Relaxed crystal structures

Ca2Ga2O2Se3 (P-3m1), relaxed in optB86b-vdW:
{"group": "P-3m1", "cell": {"a": 3.828, "c": 14.835}, "sites": [["Ca", "2d", "1/3", "2/3", 0.1237], ["Ga", "2d", "1/3", "2/3", 0.6856], ["O", "2d", "1/3", "2/3", 0.8067], ["Se", "1a", 0, 0, 0], ["Se", "2d", "1/3", "2/3", 0.3905]]}

CaSeO3 (P21/m), relaxed in optB86b-vdW:
{"group": "P2_1/m", "cell": {"a": 4.254, "b": 5.399, "c": 6.422, "beta": 110.56}, "sites": [["Ca", "2e", 0.3391, 0.25, 0.684], ["Se", "2e", 0.0862, 0.25, 0.1479], ["O", "2e", 0.4489, 0.25, 0.0875], ["O", "4f", 0.1605, 0.0044, 0.3342]]}

SeO2 (Pmc21), relaxed in optB86b-vdW:
{"group": "Pmc2_1", "cell": {"a": 5.144, "b": 4.548, "c": 7.303}, "sites": [["Se", "2a", 0, 0.1255, 0.3755], ["Se", "2b", 0.5, 0.2564, -0.003], ["O", "2a", 0, 0.7309, 0.6669], ["O", "2b", 0.5, 0.6112, 0.9511], ["O", "4c", 0.2515, 0.1489, 0.8281]]}

Se5O4 (P2), relaxed in optB86b-vdW:
{"group": "P2", "cell": {"a": 5.189, "b": 3.834, "c": 10.133, "beta": 83.75}, "sites": [["O", "1a", 0, 0.004, 0], ["O", "1c", 0.5, 0, 0], ["Se", "2e", 0.2286, 0.2147, 0.1039], ["O", "2e", 0.1985, 0.9441, 0.2279], ["Se", "1b", 0, 0.4963, 0.5], ["Se", "2e", 0.6802, 0.1115, 0.4152]]}

CaSeO2 (P3), relaxed in optB86b-vdW:
{"group": "P3", "cell": {"a": 8.05, "c": 3.826}, "sites": [["Ca", "3d", 0.2852, 0.0078, 0], ["Se", "1a", 0, 0, 0.5076], ["Se", "1c", "2/3", "1/3", 0.2912], ["Se", "1b", "1/3", "2/3", 0.3414], ["O", "3d", 0.6594, 0.1389, 0.0786], ["O", "3d", 0.3083, 0.8491, 0.5205]]}

CaSeO2 (P-1), relaxed in optB86b-vdW:
{"group": "P-1", "cell": {"a": 4.42, "b": 6.275, "c": 9.215, "alpha": 58.19, "beta": 64.53, "gamma": 69.87}, "sites": [["Se", "1a", 0, 0, 0], ["Ca", "1c", 0, 0.5, 0], ["Ca", "2i", 0.4597, 0.8839, 0.3441], ["Se", "2i", 0.1903, 0.4445, 0.332], ["O", "2i", 0.5655, 0.4878, 0.3249], ["O", "2i", 0.3483, 0.3232, 0.1789], ["O", "2i", 0.1371, 0.1523, 0.5302]]}

CaSeO2 (P-1), relaxed in optB86b-vdW:
{"group": "P-1", "cell": {"a": 4.745, "b": 4.306, "c": 12.474, "alpha": 84.72, "beta": 93.92, "gamma": 52.88}, "sites": [["Se", "1a", 0, 0, 0], ["Ca", "1b", 0, 0, 0.5], ["Ca", "2i", 0.7427, 0.6148, 0.1346], ["Se", "2i", 0.3246, 0.4961, 0.2981], ["O", "2i", 0.3549, 0.1671, 0.2184], ["O", "2i", 0.3175, 0.3628, 0.4327], ["O", "2i", 0.76, 0.3342, 0.3118]]}

CaSeO2 (P1), relaxed in optB86b-vdW:
{"group": "P1", "cell": {"a": 4.359, "b": 6.115, "c": 9.317, "alpha": 58.71, "beta": 66.9, "gamma": 73.16}, "sites": [["Se", "1a", 0.1, 0.975, 0.04], ["Ca", "1a", -0.0836, 0.4825, 1.0476], ["Ca", "1a", 0.4168, 0.8641, 0.3449], ["Ca", "1a", 0.5253, 0.0935, 0.6588], ["Se", "1a", 0.1297, 0.432, 0.346], ["Se", "1a", 0.826, 0.5278, 0.6854], ["O", "1a", 0.7252, 0.4466, 0.3423], ["O", "1a", 0.2534, 0.5086, 0.6414], ["O", "1a", 0.3594, 0.3183, 0.1932], ["O", "1a", 0.6571, 0.6568, 0.8307], ["O", "1a", 0.1152, 0.1333, 0.5405], ["O", "1a", 0.7961, 0.8116, 0.4911]]}

CaSeO2 (P-1), relaxed in optB86b-vdW:
{"group": "P-1", "cell": {"a": 4.359, "b": 6.042, "c": 9.233, "alpha": 59.5, "beta": 66.47, "gamma": 74.07}, "sites": [["Se", "1a", 0, 0, 0], ["Ca", "1c", 0, 0.5, 0], ["Ca", "2i", 0.448, 0.8813, 0.3474], ["Se", "2i", 0.1562, 0.4563, 0.3248], ["O", "2i", 0.7411, 0.46, 0.345], ["O", "2i", 0.3702, 0.3302, 0.1761], ["O", "2i", 0.1567, 0.1679, 0.5231]]}

CaSeO3 (P21/m), relaxed in r2SCAN+rVV10:
{"group": "P2_1/m", "cell": {"a": 4.265, "b": 5.33, "c": 6.406, "beta": 111.8}, "sites": [["Ca", "2e", 0.3449, 0.25, 0.6898], ["Se", "2e", 0.0843, 0.25, 0.1509], ["O", "2e", 0.4454, 0.25, 0.0972], ["O", "4f", 0.1558, 0.0047, 0.3348]]}

Ca4(SeO3)Se3 (R3m), relaxed in optB86b-vdW:
{"group": "R3m", "cell": {"a": 9.123, "c": 9.277}, "sites": [["Se", "3a", 0, 0, 0.984], ["O", "9b", 0.0943, 0.9057, 0.0842], ["Ca", "9b", 0.859, 0.141, 0.2313], ["Se", "9b", 0.1684, 0.8316, 0.4405], ["Ca", "3a", 0, 0, 0.6038]]}

CaOSe (P-43m), relaxed in optB86b-vdW:
{"group": "P-43m", "cell": {"a": 6.233}, "sites": [["Se", "1a", 0, 0, 0], ["O", "4e", 0.1547, 0.1547, 0.1547], ["Ca", "3d", 0.5, 0, 0], ["Se", "3c", 0, 0.5, 0.5], ["Ca", "1b", 0.5, 0.5, 0.5]]}

CaSeO4 (I41/a), relaxed in optB86b-vdW:
{"group": "I4_1/a", "origin": 2, "cell": {"a": 5.067, "c": 11.649}, "sites": [["Se", "4a", 0, 0.25, 0.125], ["Ca", "4b", 0, 0.25, 0.625], ["O", "16f", 0.135, 0.0061, 0.2022]]}
